Relaxed structures from a DFT study of these cases:
- the reaction Al* + F* + NH3(g) → Al(NH2)* + HF(g) at a top Al atom (originally bonded to 5 F) on α-AlF3(01-12) at its fivefold site
- the reaction Al(NH2)* + 2 F* → Al vacancy + AlF2(NH2)(g) at a top Al atom (originally bonded to 5 F) on α-AlF3(01-12) at its fivefold site
- the reaction Al* + 3 F* → Al vacancy + AlF3(g) at a top Al atom (originally bonded to 5 F) on α-AlF3(01-12) at its fivefold site
- the reaction Al* + 3 F* + NH3(g) → Al vacancy + AlF2(NH2)(g) + HF(g) at a top Al atom (originally bonded to 5 F) on α-AlF3(01-12) at its fivefold site
- the vacancy left by removing a top Al atom (originally bonded to 5 F) and 3 F on α-AlF3(01-12) at its fivefold site
- the etch reaction AlF3(s) + NH3(g) → AlF2(NH2)(g) + HF(g) of bulk AlF3 (R-3c)
- a top Al atom (originally bonded to 5 F) carrying 1 NH2 (the surface has 1 F fewer) on α-AlF3(01-12) at its fivefold site

They can include metastable forms and reference structures, such as a clean host or a free molecule. Learned potentials proposed many of the starting structures, and made any amorphous part.

A slab (48 Al, 143 F, 2 H and 1 N atoms), relaxed in r2SCAN+rVV10 with the first 56 atoms held:
194
Lattice="13.872 0 0 0.5614 13.8607 0 0 0 30" pbc="T T F"
F 6.68 0.451 6
F 13.616 0.451 6.001
F 3.353 3.916 6
F 10.285 3.914 6.001
F 6.958 7.379 6.001
F 13.898 7.383 6
F 3.633 10.847 6
F 10.57 10.849 6
F 1.965 0.369 7.363
F 8.901 0.369 7.363
F 3.991 1.794 7.396
F 10.927 1.794 7.397
F 5.574 3.834 7.363
F 12.509 3.834 7.362
F 0.663 5.26 7.395
F 7.6 5.259 7.396
F 2.246 7.3 7.363
F 9.181 7.299 7.362
F 4.272 8.725 7.396
F 11.207 8.725 7.395
F 5.854 10.765 7.363
F 12.791 10.765 7.363
F 0.944 12.19 7.396
F 7.88 12.19 7.396
Al 0.153 0.141 7.579
Al 7.089 0.141 7.579
Al 3.762 3.606 7.579
Al 10.697 3.606 7.58
Al 0.434 7.072 7.579
Al 7.37 7.071 7.579
Al 4.042 10.536 7.579
Al 10.978 10.537 7.579
Al 3.605 0.18 7.966
Al 10.541 0.18 7.967
Al 0.277 3.646 7.966
Al 7.214 3.645 7.967
Al 3.886 7.111 7.966
Al 10.822 7.111 7.965
Al 0.559 10.576 7.966
Al 7.494 10.576 7.966
F 6.93 1.913 8.076
F 13.866 1.913 8.076
F 2.002 3.298 8.083
F 8.938 3.297 8.086
F 3.603 5.378 8.076
F 10.539 5.378 8.075
F 5.611 6.763 8.085
F 12.546 6.763 8.082
F 7.211 8.843 8.075
F 14.147 8.843 8.077
F 2.283 10.227 8.084
F 9.219 10.228 8.083
F 3.883 12.308 8.076
F 10.819 12.308 8.077
F 5.891 13.693 8.084
F 12.827 13.693 8.084
F 4.141 3.339 9.426
F 11.075 3.347 9.433
F 0.816 6.806 9.422
F 7.748 6.803 9.425
F 4.42 10.269 9.423
F 11.356 10.267 9.419
F 1.093 13.737 9.424
F 8.03 13.733 9.42
F 3.288 0.603 9.614
F 10.221 0.609 9.61
F 6.914 4.059 9.625
F 13.84 4.065 9.618
F 3.577 7.533 9.616
F 10.508 7.534 9.612
F 7.181 10.995 9.616
F 14.118 11 9.616
F 5.455 0.593 10.864
F 12.392 0.597 10.872
F 0.666 2.017 10.891
F 7.611 2.012 10.896
F 2.131 4.058 10.886
F 9.071 4.063 10.889
F 4.28 5.478 10.883
F 11.214 5.483 10.9
F 5.741 7.521 10.883
F 12.679 7.535 10.862
F 0.95 8.95 10.886
F 7.882 8.942 10.887
F 2.409 10.994 10.88
F 9.343 10.994 10.878
F 4.554 12.409 10.88
F 11.489 12.41 10.857
Al 0.271 0.279 11.141
Al 7.205 0.273 11.134
Al 3.888 3.739 11.144
Al 0.555 7.208 11.139
Al 7.493 7.2 11.144
Al 4.161 10.67 11.14
Al 11.097 10.676 11.134
Al 10.817 3.741 11.161
Al 3.743 0.278 11.348
Al 10.676 0.276 11.334
Al 10.966 7.218 11.342
Al 0.416 3.747 11.36
Al 7.366 3.739 11.379
Al 4.026 7.206 11.353
Al 0.696 10.678 11.352
Al 7.631 10.671 11.352
F 3.5 2.04 11.615
F 10.43 2.034 11.61
F 5.609 3.416 11.619
F 12.535 3.423 11.623
F 7.111 5.503 11.629
F 14.039 5.511 11.613
F 2.272 6.885 11.609
F 9.212 6.889 11.61
F 3.776 8.971 11.613
F 10.708 8.982 11.603
F 5.878 10.35 11.612
F 12.813 10.357 11.612
F 7.38 12.435 11.612
F 14.317 12.442 11.614
F 2.549 13.817 11.612
F 9.484 13.809 11.606
F 6.877 0.736 12.865
F 13.832 0.74 12.881
F 3.574 4.201 12.876
F 10.501 4.191 12.903
F 7.181 7.657 12.882
F 14.125 7.671 12.877
F 3.857 11.134 12.876
F 10.792 11.151 12.872
F 11.385 6.985 13.048
F 11.633 13.817 13.042
F 4.134 0.004 13.065
F 0.791 3.476 13.084
F 7.799 3.477 13.103
F 4.41 6.933 13.071
F 1.083 10.416 13.073
F 8.018 10.394 13.073
F 11.188 2.112 14.275
F 5.75 4.088 14.333
F 2.121 0.632 14.403
F 9.035 0.633 14.37
F 4.28 2.134 14.425
F 0.914 5.607 14.423
F 2.401 7.543 14.434
F 9.34 7.602 14.357
F 4.538 9.068 14.402
F 11.497 9.104 14.409
F 6.007 11.016 14.433
F 12.944 11.058 14.425
F 1.215 12.546 14.431
F 8.155 12.528 14.392
Al 0.377 0.421 14.529
Al 7.289 0.395 14.505
Al 4.015 3.877 14.521
F 12.661 4.058 14.501
F 7.908 5.616 14.519
Al 0.656 7.348 14.529
Al 7.606 7.352 14.53
Al 4.262 10.804 14.526
Al 11.203 10.836 14.522
Al 10.909 3.869 14.568
Al 10.819 0.41 14.844
Al 3.878 0.39 14.91
Al 0.569 3.86 14.937
Al 4.172 7.321 14.916
Al 11.102 7.361 14.882
Al 0.837 10.797 14.918
Al 7.775 10.789 14.915
Al 7.498 3.843 14.976
F 10.816 5.591 15.04
F 5.671 0.053 15.088
F 12.609 0.11 15.096
F 7.148 2.022 15.139
F 2.376 3.563 15.084
F 3.892 5.518 15.139
F 5.972 7.036 15.089
F 12.902 7.058 15.111
F 0.539 9.001 15.12
F 7.479 8.993 15.15
F 2.635 10.486 15.099
F 9.58 10.501 15.096
F 4.129 12.45 15.123
F 11.068 12.484 15.135
F 0.271 2.054 15.156
N 9.363 3.544 15.58
H 9.41 2.616 16.008
F 10.47 0.914 16.406
H 9.351 4.174 16.383
F 3.583 0.799 16.493
F 0.323 4.275 16.527
F 6.939 4.256 16.506
F 3.888 7.754 16.495
F 10.763 7.757 16.464
F 0.544 11.205 16.502
F 7.5 11.231 16.493

A slab (48 Al, 143 F, 2 H and 1 N atoms), relaxed in r2SCAN+rVV10 with the first 56 atoms held:
194
Lattice="13.872 0 0 0.5614 13.8607 0 0 0 30" pbc="T T F"
F 6.68 0.451 6
F 13.616 0.451 6.001
F 3.353 3.916 6
F 10.285 3.914 6.001
F 6.958 7.379 6.001
F 13.898 7.383 6
F 3.633 10.847 6
F 10.57 10.849 6
F 1.965 0.369 7.363
F 8.901 0.369 7.363
F 3.991 1.794 7.396
F 10.927 1.794 7.397
F 5.574 3.834 7.363
F 12.509 3.834 7.362
F 0.663 5.26 7.395
F 7.6 5.259 7.396
F 2.246 7.3 7.363
F 9.181 7.299 7.362
F 4.272 8.725 7.396
F 11.207 8.725 7.395
F 5.854 10.765 7.363
F 12.791 10.765 7.363
F 0.944 12.19 7.396
F 7.88 12.19 7.396
Al 0.153 0.141 7.579
Al 7.089 0.141 7.579
Al 3.762 3.606 7.579
Al 10.697 3.606 7.58
Al 0.434 7.072 7.579
Al 7.37 7.071 7.579
Al 4.042 10.536 7.579
Al 10.978 10.537 7.579
Al 3.605 0.18 7.966
Al 10.541 0.18 7.967
Al 0.277 3.646 7.966
Al 7.214 3.645 7.967
Al 3.886 7.111 7.966
Al 10.822 7.111 7.965
Al 0.559 10.576 7.966
Al 7.494 10.576 7.966
F 6.93 1.913 8.076
F 13.866 1.913 8.076
F 2.002 3.298 8.083
F 8.938 3.297 8.086
F 3.603 5.378 8.076
F 10.539 5.378 8.075
F 5.611 6.763 8.085
F 12.546 6.763 8.082
F 7.211 8.843 8.075
F 14.147 8.843 8.077
F 2.283 10.227 8.084
F 9.219 10.228 8.083
F 3.883 12.308 8.076
F 10.819 12.308 8.077
F 5.891 13.693 8.084
F 12.827 13.693 8.084
F 4.146 3.342 9.431
F 11.045 3.363 9.444
F 0.813 6.808 9.424
F 7.745 6.811 9.427
F 4.42 10.27 9.426
F 11.356 10.27 9.42
F 1.106 13.716 9.409
F 8.026 13.739 9.428
F 3.301 0.601 9.62
F 10.22 0.6 9.61
F 6.91 4.062 9.624
F 13.851 4.087 9.601
F 3.572 7.53 9.617
F 10.512 7.522 9.618
F 7.179 11 9.617
F 14.117 10.985 9.618
F 12.402 0.585 10.849
F 0.7 2.001 10.842
F 5.461 0.599 10.896
F 7.608 2.021 10.902
F 2.143 4.062 10.863
F 9.061 4.07 10.921
F 4.277 5.48 10.904
F 11.217 5.48 10.939
F 5.732 7.531 10.877
F 12.676 7.526 10.885
F 0.936 8.931 10.913
F 7.878 8.952 10.893
F 2.407 10.981 10.883
F 9.341 11.003 10.875
F 4.558 12.411 10.889
F 11.497 12.409 10.863
Al 0.28 0.269 11.113
Al 7.218 0.282 11.147
Al 0.548 7.188 11.144
Al 7.484 7.21 11.145
Al 4.161 10.671 11.141
Al 11.093 10.678 11.135
Al 3.885 3.739 11.156
Al 10.815 3.736 11.206
Al 10.686 0.277 11.336
Al 0.422 3.727 11.316
Al 3.748 0.28 11.36
Al 7.355 3.751 11.375
Al 4.022 7.209 11.353
Al 10.956 7.214 11.356
Al 0.691 10.666 11.353
Al 7.632 10.682 11.354
F 12.554 3.345 11.524
F 3.495 2.041 11.625
F 10.42 2.018 11.61
F 5.598 3.424 11.628
F 7.092 5.516 11.621
F 14.055 5.488 11.599
F 2.269 6.885 11.614
F 9.198 6.9 11.618
F 3.775 8.973 11.62
F 10.7 8.988 11.597
F 5.878 10.355 11.618
F 12.808 10.356 11.617
F 7.38 12.444 11.622
F 14.326 12.432 11.607
F 2.555 13.808 11.612
F 9.493 13.801 11.612
F 13.844 0.747 12.839
F 6.92 0.754 12.887
F 10.512 4.135 12.934
F 3.569 4.197 12.911
F 14.108 7.589 12.911
F 7.15 7.678 12.881
F 3.848 11.141 12.878
F 10.785 11.166 12.872
F 0.902 3.465 13.022
F 11.666 13.844 13.046
F 4.129 0.014 13.088
F 7.708 3.492 13.113
F 4.403 6.939 13.079
F 11.353 7.024 13.07
F 1.073 10.368 13.071
F 8.03 10.419 13.077
F 12.741 4.411 13.75
F 11.363 2.145 14.293
F 1.232 12.511 14.312
F 9.097 0.65 14.397
F 7.851 5.627 14.442
F 2.359 7.519 14.387
F 9.298 7.611 14.383
F 4.525 9.071 14.414
F 11.452 9.133 14.422
F 6.009 11.023 14.4
F 12.943 11.046 14.425
F 8.155 12.564 14.43
Al 0.388 0.377 14.47
Al 7.346 0.442 14.532
F 2.117 0.585 14.465
F 4.13 2.147 14.461
Al 7.563 7.359 14.53
Al 4.268 10.811 14.522
Al 11.192 10.871 14.526
Al 3.903 3.882 14.585
Al 11.172 3.918 14.64
F 5.679 4.033 14.584
Al 0.62 7.373 14.577
Al 0.288 3.857 14.75
F 0.829 5.619 14.82
Al 3.89 0.387 14.943
Al 10.871 0.463 14.857
Al 4.135 7.328 14.907
Al 11.047 7.392 14.892
Al 0.841 10.811 14.896
Al 7.767 10.809 14.915
F 0.248 2.051 15.022
Al 7.593 3.863 14.958
F 12.663 0.058 15.09
F 5.697 0.151 15.095
F 9.42 3.58 15.104
F 10.814 5.621 15.059
F 5.934 7.042 15.118
F 7.45 9.009 15.141
F 2.639 10.499 15.094
F 9.568 10.543 15.115
F 11.091 12.514 15.138
F 7.266 2.065 15.181
F 2.196 3.641 15.168
F 3.811 5.539 15.152
F 12.855 7.132 15.151
F 0.552 9.019 15.168
F 4.168 12.446 15.151
N 12.649 3.86 16.049
F 10.641 0.944 16.437
F 3.599 0.772 16.536
F 7.331 4.286 16.544
F 3.796 7.752 16.481
F 10.74 7.793 16.483
F 7.455 11.23 16.493
F 0.578 11.295 16.466
H 12.559 4.686 16.636
H 12.617 3.074 16.693

A slab (48 Al, 143 F, 2 H and 1 N atoms), relaxed in r2SCAN+rVV10 with the first 56 atoms held:
194
Lattice="13.872 0 0 0.5614 13.8607 0 0 0 30" pbc="T T F"
F 6.68 0.451 6
F 13.616 0.451 6.001
F 3.353 3.916 6
F 10.285 3.914 6.001
F 6.958 7.379 6.001
F 13.898 7.383 6
F 3.633 10.847 6
F 10.57 10.849 6
F 1.965 0.369 7.363
F 8.901 0.369 7.363
F 3.991 1.794 7.396
F 10.927 1.794 7.397
F 5.574 3.834 7.363
F 12.509 3.834 7.362
F 0.663 5.26 7.395
F 7.6 5.259 7.396
F 2.246 7.3 7.363
F 9.181 7.299 7.362
F 4.272 8.725 7.396
F 11.207 8.725 7.395
F 5.854 10.765 7.363
F 12.791 10.765 7.363
F 0.944 12.19 7.396
F 7.88 12.19 7.396
Al 0.153 0.141 7.579
Al 7.089 0.141 7.579
Al 3.762 3.606 7.579
Al 10.697 3.606 7.58
Al 0.434 7.072 7.579
Al 7.37 7.071 7.579
Al 4.042 10.536 7.579
Al 10.978 10.537 7.579
Al 3.605 0.18 7.966
Al 10.541 0.18 7.967
Al 0.277 3.646 7.966
Al 7.214 3.645 7.967
Al 3.886 7.111 7.966
Al 10.822 7.111 7.965
Al 0.559 10.576 7.966
Al 7.494 10.576 7.966
F 6.93 1.913 8.076
F 13.866 1.913 8.076
F 2.002 3.298 8.083
F 8.938 3.297 8.086
F 3.603 5.378 8.076
F 10.539 5.378 8.075
F 5.611 6.763 8.085
F 12.546 6.763 8.082
F 7.211 8.843 8.075
F 14.147 8.843 8.077
F 2.283 10.227 8.084
F 9.219 10.228 8.083
F 3.883 12.308 8.076
F 10.819 12.308 8.077
F 5.891 13.693 8.084
F 12.827 13.693 8.084
F 4.135 3.339 9.42
F 11.062 3.372 9.444
F 0.81 6.807 9.429
F 7.748 6.814 9.428
F 4.423 10.269 9.425
F 11.35 10.261 9.431
F 1.095 13.729 9.421
F 8.024 13.73 9.418
F 3.297 0.605 9.616
F 10.214 0.579 9.602
F 6.902 4.085 9.609
F 13.851 4.068 9.617
F 3.575 7.537 9.617
F 10.521 7.522 9.625
F 7.188 11.002 9.618
F 14.122 10.993 9.619
F 5.463 0.608 10.886
F 12.391 0.587 10.886
F 0.682 2.006 10.879
F 7.598 2.022 10.859
F 2.13 4.061 10.88
F 9.061 4.09 10.923
F 4.274 5.486 10.883
F 11.218 5.484 10.93
F 5.738 7.54 10.886
F 12.677 7.527 10.902
F 0.951 8.942 10.899
F 7.886 8.956 10.89
F 2.413 10.991 10.883
F 9.35 10.999 10.902
F 4.562 12.412 10.878
F 11.493 12.392 10.853
Al 0.276 0.273 11.132
Al 7.213 0.284 11.13
Al 3.876 3.743 11.135
Al 0.554 7.199 11.149
Al 7.492 7.214 11.146
Al 4.166 10.673 11.139
Al 10.815 3.741 11.208
Al 11.102 10.665 11.156
Al 3.75 0.281 11.347
Al 10.671 0.262 11.32
Al 7.346 3.756 11.334
Al 0.416 3.735 11.359
Al 4.027 7.213 11.353
Al 10.962 7.204 11.378
Al 0.699 10.671 11.356
Al 7.636 10.685 11.356
F 10.372 2.018 11.517
F 3.492 2.041 11.619
F 5.588 3.423 11.588
F 12.55 3.393 11.598
F 7.085 5.522 11.612
F 14.046 5.5 11.626
F 2.275 6.887 11.618
F 9.204 6.896 11.627
F 3.777 8.977 11.619
F 10.712 8.973 11.629
F 5.883 10.356 11.619
F 12.821 10.35 11.623
F 7.373 12.448 11.617
F 14.326 12.436 11.618
F 2.559 13.808 11.611
F 9.479 13.798 11.597
F 13.848 0.736 12.871
F 6.96 0.761 12.881
F 3.578 4.21 12.876
F 10.58 4.174 12.944
F 7.189 7.695 12.885
F 14.126 7.658 12.893
F 3.856 11.142 12.877
F 10.812 11.133 12.912
F 7.665 3.459 13.044
F 11.568 13.711 13.024
F 4.178 0.001 13.059
F 0.837 3.458 13.078
F 4.418 6.946 13.077
F 11.351 6.97 13.11
F 1.089 10.409 13.082
F 8.037 10.426 13.081
F 11.328 2.034 13.733
F 2.167 0.629 14.342
F 4.293 2.147 14.403
F 5.718 4.122 14.441
F 7.836 5.616 14.378
F 2.398 7.562 14.431
F 4.55 9.08 14.421
F 6.016 11.036 14.41
F 12.959 11.068 14.439
F 1.25 12.54 14.433
F 8.183 12.576 14.392
Al 0.438 0.41 14.498
Al 7.323 0.436 14.534
Al 3.987 3.885 14.521
F 12.721 3.97 14.467
F 0.94 5.596 14.455
Al 0.655 7.338 14.542
Al 7.599 7.355 14.531
F 9.342 7.516 14.474
Al 4.272 10.816 14.522
F 9.099 0.681 14.636
F 11.448 9.114 14.567
Al 11.219 10.88 14.58
Al 10.932 0.594 14.75
Al 10.982 3.604 14.661
Al 3.908 0.4 14.89
F 9.221 3.481 14.93
Al 0.579 3.843 14.936
Al 7.484 3.878 14.87
Al 4.165 7.332 14.918
Al 0.846 10.787 14.923
Al 7.781 10.822 14.908
Al 11.096 7.216 14.962
F 5.698 0.081 15.103
F 12.657 0.125 15.076
F 7.139 2.067 15.133
F 2.38 3.546 15.111
F 10.848 5.387 15.147
F 3.854 5.534 15.129
F 12.91 7.013 15.129
F 5.971 7.054 15.116
F 0.532 8.993 15.139
F 7.509 9.016 15.13
F 2.647 10.49 15.107
F 9.583 10.613 15.148
F 4.149 12.462 15.123
F 0.331 2.016 15.18
F 11.153 12.597 15.214
N 11.037 2.094 16.072
F 3.577 0.819 16.465
F 0.314 4.212 16.539
F 7.275 4.266 16.478
F 3.873 7.75 16.501
F 0.557 11.217 16.505
F 7.461 11.271 16.479
H 11.897 2.061 16.615
F 10.803 7.59 16.556
H 10.301 2.199 16.765

A slab (48 Al, 143 F, 2 H and 1 N atoms), relaxed in r2SCAN+rVV10 with the first 56 atoms held:
194
Lattice="13.872 0 0 0.5614 13.8607 0 0 0 30" pbc="T T F"
F 6.68 0.451 6
F 13.616 0.451 6.001
F 3.353 3.916 6
F 10.285 3.914 6.001
F 6.958 7.379 6.001
F 13.898 7.383 6
F 3.633 10.847 6
F 10.57 10.849 6
F 1.965 0.369 7.363
F 8.901 0.369 7.363
F 3.991 1.794 7.396
F 10.927 1.794 7.397
F 5.574 3.834 7.363
F 12.509 3.834 7.362
F 0.663 5.26 7.395
F 7.6 5.259 7.396
F 2.246 7.3 7.363
F 9.181 7.299 7.362
F 4.272 8.725 7.396
F 11.207 8.725 7.395
F 5.854 10.765 7.363
F 12.791 10.765 7.363
F 0.944 12.19 7.396
F 7.88 12.19 7.396
Al 0.153 0.141 7.579
Al 7.089 0.141 7.579
Al 3.762 3.606 7.579
Al 10.697 3.606 7.58
Al 0.434 7.072 7.579
Al 7.37 7.071 7.579
Al 4.042 10.536 7.579
Al 10.978 10.537 7.579
Al 3.605 0.18 7.966
Al 10.541 0.18 7.967
Al 0.277 3.646 7.966
Al 7.214 3.645 7.967
Al 3.886 7.111 7.966
Al 10.822 7.111 7.965
Al 0.559 10.576 7.966
Al 7.494 10.576 7.966
F 6.93 1.913 8.076
F 13.866 1.913 8.076
F 2.002 3.298 8.083
F 8.938 3.297 8.086
F 3.603 5.378 8.076
F 10.539 5.378 8.075
F 5.611 6.763 8.085
F 12.546 6.763 8.082
F 7.211 8.843 8.075
F 14.147 8.843 8.077
F 2.283 10.227 8.084
F 9.219 10.228 8.083
F 3.883 12.308 8.076
F 10.819 12.308 8.077
F 5.891 13.693 8.084
F 12.827 13.693 8.084
F 4.125 3.335 9.427
F 11.063 3.348 9.425
F 0.81 6.803 9.424
F 7.746 6.804 9.423
F 4.419 10.264 9.422
F 11.356 10.27 9.421
F 1.094 13.741 9.43
F 8.035 13.735 9.421
F 3.297 0.604 9.616
F 10.231 0.608 9.611
F 6.921 4.069 9.62
F 13.876 4.05 9.63
F 3.565 7.535 9.613
F 10.5 7.541 9.608
F 7.181 10.999 9.615
F 14.121 10.992 9.62
F 5.469 0.597 10.862
F 12.403 0.597 10.89
F 0.689 2.011 10.931
F 7.622 2.018 10.887
F 9.078 4.08 10.922
F 4.27 5.474 10.859
F 11.211 5.488 10.884
F 5.73 7.52 10.869
F 12.673 7.536 10.863
F 0.943 8.938 10.905
F 7.879 8.946 10.881
F 2.409 10.982 10.882
F 9.344 11 10.88
F 4.562 12.4 10.871
F 11.496 12.411 10.857
F 2.123 4.045 10.972
Al 7.217 0.276 11.138
Al 3.892 3.733 11.144
Al 0.545 7.196 11.142
Al 7.482 7.207 11.139
Al 4.162 10.663 11.14
Al 11.097 10.68 11.137
Al 0.285 0.272 11.152
Al 10.824 3.741 11.153
Al 3.76 0.268 11.346
Al 10.683 0.278 11.338
Al 4.018 7.199 11.345
Al 10.955 7.222 11.333
Al 0.403 3.733 11.409
Al 7.364 3.746 11.361
Al 0.696 10.669 11.359
Al 7.632 10.675 11.352
F 3.514 2.03 11.626
F 10.417 2.037 11.601
F 5.615 3.409 11.6
F 12.529 3.388 11.571
F 7.098 5.508 11.619
F 14.021 5.502 11.62
F 2.264 6.874 11.606
F 9.201 6.893 11.608
F 3.775 8.963 11.614
F 10.702 8.987 11.599
F 5.878 10.347 11.613
F 12.812 10.356 11.616
F 7.381 12.438 11.615
F 14.328 12.434 11.624
F 2.568 13.799 11.608
F 9.491 13.807 11.605
F 6.911 0.747 12.874
F 13.863 0.729 12.894
F 3.646 4.219 12.867
F 10.638 4.204 12.908
F 14.108 7.627 12.892
F 7.148 7.67 12.872
F 3.849 11.127 12.875
F 10.795 11.154 12.878
F 11.369 7.003 13.04
F 4.756 13.836 13.049
F 11.627 13.807 13.042
F 7.764 3.49 13.083
F 4.401 6.914 13.064
F 1.081 10.395 13.082
F 8.024 10.389 13.07
F 0.584 3.498 13.185
F 11.191 2.117 14.195
F 2.175 0.588 14.311
F 9.303 7.652 14.32
F 9.062 0.614 14.442
F 4.356 2.119 14.386
F 5.766 4.116 14.422
F 2.368 7.485 14.409
F 4.519 9.047 14.394
F 11.475 9.111 14.434
F 6.003 10.996 14.409
F 12.95 11.044 14.426
F 8.149 12.533 14.375
Al 0.436 0.38 14.529
Al 7.317 0.41 14.522
Al 4.035 3.853 14.509
F 7.896 5.63 14.457
Al 0.621 7.314 14.549
Al 7.576 7.362 14.52
Al 4.26 10.787 14.522
Al 11.202 10.852 14.533
F 1.253 12.509 14.457
Al 10.917 3.852 14.601
F 0.831 5.567 14.572
Al 10.855 0.431 14.849
Al 3.91 0.379 14.88
F 2.401 3.467 14.937
Al 7.51 3.864 14.931
Al 4.142 7.295 14.906
Al 11.036 7.367 14.859
Al 0.836 10.766 14.927
Al 7.768 10.797 14.908
F 12.649 0.099 15.046
F 10.673 5.599 14.964
F 5.701 0.07 15.115
F 7.187 2.057 15.124
F 9.29 3.518 15.127
F 3.862 5.488 15.139
F 5.949 7.021 15.091
F 12.84 7.038 15.111
F 0.527 8.965 15.133
F 2.637 10.464 15.108
F 9.573 10.525 15.103
F 4.153 12.437 15.121
Al 0.616 3.802 15.151
F 7.453 8.999 15.154
F 11.097 12.495 15.16
F 0.405 1.952 15.286
N 12.538 3.906 15.526
H 12.537 4.716 16.146
H 12.513 3.12 16.18
F 3.555 0.818 16.443
F 10.658 0.998 16.407
F 7.22 4.263 16.517
F 3.838 7.735 16.478
F 10.714 7.713 16.456
F 0.533 11.157 16.513
F 7.476 11.25 16.48
F 0.906 4.195 16.757

A molecule (1 Al, 2 F, 2 H and 1 N atoms), relaxed in r2SCAN+rVV10:
6
pbc="F F F"
Al -0.113 -0.477 -0.613
F 0.75 -0.285 -1.992
F -1.218 -1.684 -0.536
N 0.139 0.583 0.748
H -0.356 0.521 1.622
H 0.798 1.342 0.771
